Relaxed surfaces of CuSn2 (Fm-3m)

Miller indices refer to the conventional cell with roughly a = 6.4 Å. A slab's termination, or an adsorbate's site, needn't be the most stable one. Unless it was free, the lattice is the bulk crystal's, which may come from another functional.

A (111) slab (4 Cu and 8 Sn atoms), relaxed in PBEsol:
12
Lattice="4.5172 0 0 -2.2586 3.912 0 0 0 27.1888" pbc="T T F"
Sn 2.259 1.304 7.164
Cu 0 0 8.211
Sn 0 2.608 8.944
Sn 0 0 10.916
Cu 0 2.608 11.757
Sn 2.259 1.304 12.669
Sn 0 2.608 14.52
Cu 2.259 1.304 15.432
Sn 0 0 16.272
Sn 2.259 1.304 18.245
Cu 0 0 18.978
Sn 0 2.608 20.025

A (100) slab (10 Cu and 20 Sn atoms), relaxed in PBEsol:
30
Lattice="6.3882 0 0 0 6.3882 0 0 0 30.2505" pbc="T T F"
Cu 0 0 7.996
Sn 1.7 1.701 8.777
Sn 4.689 1.701 8.777
Sn 1.7 4.688 8.777
Sn 4.689 4.688 8.777
Cu 3.194 0 10.431
Cu 0 3.194 10.44
Sn 1.591 1.588 11.931
Sn 4.797 1.588 11.931
Sn 1.591 4.8 11.931
Sn 4.797 4.8 11.931
Cu 0 0 13.493
Cu 3.194 3.194 13.467
Sn 1.599 1.597 15.125
Sn 4.79 1.597 15.125
Sn 1.599 4.791 15.125
Sn 4.79 4.791 15.125
Cu 3.194 0 16.784
Cu 0 3.194 16.757
Sn 1.591 1.606 18.32
Sn 4.797 1.606 18.32
Sn 1.591 4.782 18.32
Sn 4.797 4.782 18.32
Cu 0 0 19.811
Cu 3.194 3.194 19.819
Sn 1.7 1.493 21.474
Sn 4.689 1.493 21.474
Sn 1.7 4.895 21.474
Sn 4.689 4.895 21.474
Cu 0 3.194 22.254

A (221) slab (10 Cu and 20 Sn atoms), relaxed in PBEsol:
30
Lattice="4.5172 0 0 0 13.5515 0 0 0 24.927" pbc="T T F"
Sn 2.259 1.43 7.258
Cu 0 0.03 8.036
Sn 0 5.218 8.146
Sn 2.259 12.081 8.259
Cu 2.259 3.725 8.801
Sn 2.259 9.019 9.154
Sn 0 2.327 9.296
Cu 0 7.435 9.778
Sn 2.259 5.988 10.221
Sn 0 12.695 10.488
Cu 2.259 11.174 10.973
Sn 0 9.68 11.282
Sn 2.259 3.005 11.453
Cu 0 1.476 11.949
Sn 0 6.771 12.446
Sn 2.259 0.004 12.481
Cu 2.259 5.299 12.978
Sn 0 3.771 13.474
Sn 2.259 10.647 13.645
Cu 0 9.153 13.954
Sn 2.259 7.632 14.439
Sn 0 0.788 14.706
Cu 2.259 12.892 15.149
Sn 2.259 4.449 15.631
Sn 0 11.309 15.773
Cu 0 3.051 16.126
Sn 0 8.246 16.668
Sn 2.259 1.558 16.781
Cu 2.259 6.746 16.891
Sn 0 5.346 17.669

A (110) slab (7 Cu and 14 Sn atoms), relaxed in PBEsol:
21
Lattice="4.5172 0 0 0 6.3882 0 0 0 27.8315" pbc="T T F"
Sn 2.259 1.601 7.103
Sn 2.259 4.787 7.103
Cu 0 0 7.347
Sn 0 1.628 9.397
Cu 2.259 3.194 9.432
Sn 0 4.76 9.397
Cu 0 0 11.625
Sn 2.259 1.596 11.666
Sn 2.259 4.792 11.666
Sn 0 1.592 13.916
Cu 2.259 3.194 13.916
Sn 0 4.797 13.916
Cu 0 0 16.206
Sn 2.259 1.596 16.165
Sn 2.259 4.792 16.165
Sn 0 1.628 18.434
Cu 2.259 3.194 18.4
Sn 0 4.76 18.434
Cu 0 0 20.484
Sn 2.259 1.601 20.728
Sn 2.259 4.787 20.728

A (331) slab (10 Cu and 20 Sn atoms), relaxed in PBEsol:
30
Lattice="4.5172 0 0 2.2586 9.8449 0 0 0 28.2028" pbc="T T F"
Sn 2.229 1.538 7.231
Cu 4.483 0.055 7.816
Sn 4.483 8.348 7.846
Sn 4.486 5.222 8.508
Cu 2.228 3.621 9.023
Sn 4.489 2.16 9.379
Sn 2.235 8.725 10.133
Cu 4.494 7.207 10.484
Sn 2.236 5.647 10.747
Sn 2.241 2.532 11.576
Cu 4.503 0.973 11.894
Sn 4.506 9.278 12.306
Sn 4.509 6.186 13.029
Cu 2.254 4.658 13.31
Sn 4.515 3.095 13.722
Sn 4.519 0.014 14.481
Cu 4.522 8.296 14.892
Sn 2.267 6.768 15.174
Sn 2.27 3.676 15.897
Cu 4.531 2.136 16.309
Sn 2.276 0.577 16.627
Sn 4.539 7.307 17.456
Cu 2.281 5.746 17.719
Sn 4.541 4.229 18.07
Sn 4.546 0.948 18.824
Cu 4.548 9.333 19.179
Sn 2.29 7.732 19.695
Cu 4.551 3.054 20.387
Sn 2.292 4.605 20.356
Sn 2.289 1.571 20.972

A (310) slab (11 Cu and 22 Sn atoms), relaxed in PBEsol:
33
Lattice="6.3882 0 0 0 10.1007 0 0 0 24.3807" pbc="T T F"
Sn 1.699 1.741 7.235
Sn 4.69 1.741 7.235
Cu 3.194 6.491 7.985
Sn 1.467 4.636 8.055
Sn 4.921 4.636 8.055
Cu 0 0.036 8.398
Sn 1.523 8.044 9.118
Sn 4.865 8.044 9.118
Cu 3.194 2.878 9.336
Cu 0 6.011 10.227
Sn 1.621 0.927 10.268
Sn 4.768 0.927 10.268
Sn 1.602 4.057 11.144
Sn 4.786 4.057 11.144
Cu 3.194 9.028 11.208
Cu 0 2.02 12.19
Sn 1.602 7.07 12.19
Sn 4.786 7.07 12.19
Cu 3.194 5.113 13.173
Sn 1.602 10.084 13.237
Sn 4.786 10.084 13.237
Sn 1.621 3.113 14.112
Sn 4.768 3.113 14.112
Cu 0 8.13 14.154
Cu 3.194 1.162 15.044
Sn 1.523 6.097 15.263
Sn 4.865 6.097 15.263
Cu 0 4.005 15.983
Sn 1.467 9.505 16.326
Sn 4.921 9.505 16.326
Cu 3.194 7.65 16.395
Sn 1.699 2.3 17.146
Sn 4.69 2.3 17.146

A (210) slab (20 Cu and 40 Sn atoms), relaxed in PBEsol:
60
Lattice="6.3882 0 0 0 14.2845 0 0 0 28.5645" pbc="T T F"
Sn 1.703 11.697 7.898
Sn 4.685 11.697 7.898
Cu 0 13.623 7.905
Sn 1.518 4.901 7.996
Sn 4.871 4.901 7.996
Cu 3.194 2.936 8.817
Cu 0 9.769 8.803
Sn 1.64 7.717 9.146
Sn 4.748 7.717 9.146
Sn 1.679 0.731 9.204
Sn 4.709 0.731 9.204
Cu 3.194 12.808 10.039
Cu 0 5.701 10.194
Sn 1.558 3.564 10.794
Sn 4.83 3.564 10.794
Sn 1.605 10.683 10.765
Sn 4.783 10.683 10.765
Cu 3.194 8.57 11.348
Cu 0 1.414 11.379
Sn 1.612 6.512 12.148
Sn 4.776 6.512 12.148
Sn 1.588 13.604 12.072
Sn 4.8 13.604 12.072
Cu 3.194 4.352 12.814
Cu 0 11.479 12.826
Sn 1.6 2.145 13.593
Sn 4.788 2.145 13.593
Sn 1.588 9.279 13.607
Sn 4.801 9.279 13.607
Cu 3.194 0.002 14.22
Cu 0 7.14 14.345
Sn 1.594 4.997 14.972
Sn 4.794 4.997 14.972
Sn 1.607 12.147 14.957
Sn 4.782 12.147 14.957
Cu 3.194 9.948 15.739
Cu 0 2.791 15.75
Sn 1.582 0.63 16.417
Sn 4.806 0.63 16.417
Sn 1.606 7.823 16.493
Sn 4.783 7.823 16.493
Cu 3.194 5.728 17.186
Cu 0 12.857 17.217
Sn 1.636 3.578 17.771
Sn 4.752 3.578 17.771
Sn 1.589 10.744 17.799
Sn 4.799 10.744 17.799
Cu 3.194 1.441 18.371
Cu 0 8.619 18.526
Sn 1.515 6.412 19.36
Sn 4.873 6.412 19.36
Sn 1.554 13.709 19.418
Sn 4.834 13.709 19.418
Cu 0 4.206 19.748
Cu 3.194 11.657 19.762
Sn 1.677 2.241 20.568
Sn 4.712 2.241 20.568
Cu 3.194 7.804 20.659
Sn 1.491 9.729 20.666
Sn 4.897 9.729 20.666

A (110) slab (14 Cu and 28 Sn atoms), relaxed in PBEsol:
42
Lattice="4.5172 0 0 0 12.7764 0 0 0 30.09" pbc="T T F"
Sn 2.259 4.819 7.254
Sn 2.259 7.894 7.257
Cu 0 6.353 7.518
Sn 0 1.554 9.289
Sn 0 11.203 9.284
Cu 2.259 3.185 9.475
Sn 0 4.68 9.515
Sn 0 8.066 9.484
Cu 2.259 9.577 9.467
Sn 2.259 1.579 11.592
Sn 2.259 11.192 11.583
Cu 0 12.773 11.626
Sn 2.259 4.808 11.728
Cu 0 6.391 11.66
Sn 2.259 7.982 11.723
Sn 0 1.587 13.898
Cu 2.259 3.148 13.876
Sn 0 4.766 13.933
Sn 0 7.978 13.926
Cu 2.259 9.632 13.917
Sn 0 11.212 13.893
Cu 0 0.046 16.214
Sn 2.259 1.607 16.192
Sn 2.259 4.759 16.197
Cu 0 6.338 16.173
Sn 2.259 7.992 16.164
Sn 2.259 11.204 16.157
Sn 0 7.988 18.367
Cu 2.259 9.579 18.43
Sn 0 11.162 18.362
Sn 0 1.615 18.498
Cu 2.259 3.197 18.464
Sn 0 4.778 18.507
Cu 0 0.009 20.615
Cu 0 6.394 20.623
Sn 2.259 7.904 20.606
Sn 2.259 11.29 20.575
Sn 2.259 1.64 20.801
Sn 2.259 4.767 20.806
Cu 2.259 9.618 22.572
Sn 0 8.076 22.833
Sn 0 11.152 22.836
